Relaxed point defects in Hf5Zr2N2 (C2/m)

Each is one defect in a periodic cell, named by the atoms that it adds and removes. Nearby atoms may have rearranged, and its site needn't be the most stable one. Unless it was free, the lattice is the bulk crystal's, which may come from another functional.

One interstitial Fe atom (FeHf40N16Zr16), relaxed in PBEsol with the lattice free:
73
Lattice="1.079 -8.8137 -7.1601 9.1214 0 7.0695 -18.2428 -17.6275 -14.139" pbc="T T T"
Hf -14.154 -24.203 -17.155
Zr -12.062 -22.023 -16.304
N -10.064 -22.023 -15.216
Hf -10.131 -24.217 -15.148
N -15.136 -19.806 -15.143
Hf -10.131 -19.829 -15.148
Hf -8.051 -26.406 -14.219
Hf -13.138 -19.768 -14.165
Hf -8.051 -17.64 -14.219
Hf -11.144 -22.023 -13.268
N -11.121 -19.82 -13.173
Hf -11.048 -17.628 -13.214
N -16.249 -17.59 -13.132
Zr -14.232 -17.59 -12.062
Zr -9.143 -15.401 -12.096
Zr -9.143 -19.977 -12.04
Hf -6.835 -22.023 -11.426
Hf -7.072 -17.643 -11.265
Hf -12.138 -15.421 -11.205
Hf -5.033 -19.843 -10.085
Hf -5.046 -15.458 -10.097
Hf -10.161 -17.603 -10.023
Hf -10.152 -13.209 -10.048
Zr -2.94 -17.639 -9.198
Zr -8.046 -15.434 -9.208
Zr -3.035 -13.209 -9.194
Zr -8.039 -19.709 -9.104
N -0.93 -17.634 -8.118
N -6.03 -15.413 -8.133
Hf -1.052 -15.435 -8.071
Hf -6.068 -13.209 -8.126
N -1 -13.209 -8.093
N -6.03 -11.005 -8.133
Hf -1.052 -10.983 -8.071
Hf -6.103 -17.611 -8.04
Hf -4.027 -15.468 -7.118
Hf -9.132 -13.209 -7.1
Hf -4.027 -10.95 -7.118
Hf -7.034 -15.409 -6.192
N -7.059 -13.209 -6.207
Hf -1.999 -13.209 -6.151
Hf -7.034 -11.009 -6.192
N -2.027 -15.417 -6.109
N -2.027 -11.001 -6.109
N -7.128 -8.828 -6.063
Hf -1.927 -8.79 -6.145
Zr -5.058 -13.209 -5.041
Zr -0.022 -11.017 -5.027
Zr -5.111 -8.828 -4.992
Zr -0.022 -6.441 -4.971
Hf 2.065 -13.209 -4.194
Hf 2.049 -8.775 -4.195
Hf -3.069 -6.633 -4.162
Hf -3.017 -10.997 -4.136
Hf 4.076 -10.96 -3.027
Hf -1.04 -8.815 -2.954
Hf -1.347 -4.395 -2.977
Fe 0.95 -4.395 -2.38
Zr 1.076 -10.985 -2.138
Zr 6.181 -8.779 -2.128
Zr 1.082 -6.709 -2.035
Hf 3.019 -8.807 -0.97
N 8.192 -8.785 -1.048
N 3.106 -6.612 -1.004
Hf 3.033 -4.395 -0.901
Hf 5.105 -6.65 -0.026
Hf -0.018 -4.395 -0.041
Hf 2.075 -6.623 0.98
N 7.122 -6.599 0.966
N 1.989 -4.395 1.001
Hf 2.075 -2.167 0.98
Zr 4 -4.395 2.114
Hf 6.052 -2.158 2.908
